AgMgHBr2 (Pmmm)

This crystal was built from NaMgHCl2 (P2/m; itself a randomly generated crystal) by replacing Cl by Br, then replacing Na by Rb, then replacing Rb by Ag.

The geometry is from PBEsol (VASP, 520 eV cutoff) under symmetry constraints. Single-point runs followed with G0W0@PBE (VASP) and r2SCAN (GPAW). Values from the machine-learned potential MACE-MPA-0 follow a separate relaxation.

Computing times, on virtual CPUs of a shared server
Method | k-points | One run
PBEsol (VASP) | 7×7×4 | not given
r2SCAN (GPAW) | 7×7×4 | 76 s on 4 CPUs
HSE06@PBE (GPAW) | 4×4×2 | 64 s on 2 CPUs
G0W0@PBE (VASP) | 3×3×2 | not given
MACE-MPA-0 | n/a | under 1 s on 1 CPU
One run is the wall time to compute the 5-atom cell from scratch, at fixed geometry with those k-points, plus any analysis of its bands, orbitals and charges, which differs between methods.

A machine-learned potential finds that this structure, once disturbed, distorts and gains at least 64 meV per atom. The G0W0@PBE k-mesh misses a band edge, which was reached by a step of 0.36 eV along the PBEsol bands. The formation energy's elemental references include the Br2 molecule. In PBEsol, the valence edge lies off the points of symmetry and was only roughly located, which at times puts the hole mass 10% or more off.

Orthorhombic, Pmmm (No. 47), with a = 3.610 Å, b = 3.621 Å, c = 7.457 Å
H 1e (0, 1/2, 0)
Ag 1g (0, 1/2, 1/2)
Mg 1f (1/2, 1/2, 0)
Br 2s (1/2, 0, 0.274)

Mg has 4 Br at 2.73 and 2 H at 1.81 Å; Ag has 8 Br at 3.06 Å.

At 0 K, PBEsol finds it unstable against strain.

Property | Method and value
Band gap (eV) | PBEsol gives 1.90, G0W0@PBE gives 3.59, r2SCAN gives 2.66
Formation energy (eV/atom) | PBEsol gives −0.569, MACE-MPA-0 gives −0.593
Volume per atom (Å³) | PBEsol gives 19.49, MACE-MPA-0 gives 20.73
Harmonic-mean electron mass (m_e) | PBEsol gives 0.318
Harmonic-mean hole mass (m_e) | PBEsol gives 0.89
Mean electronic permittivity | PBEsol gives 5.04

In PBEsol the gap is indirect; the valence edge is mainly Br p and H s. Local-orbital LDA in the program SIESTA disagrees on the formation energy, giving −0.754 eV/atom.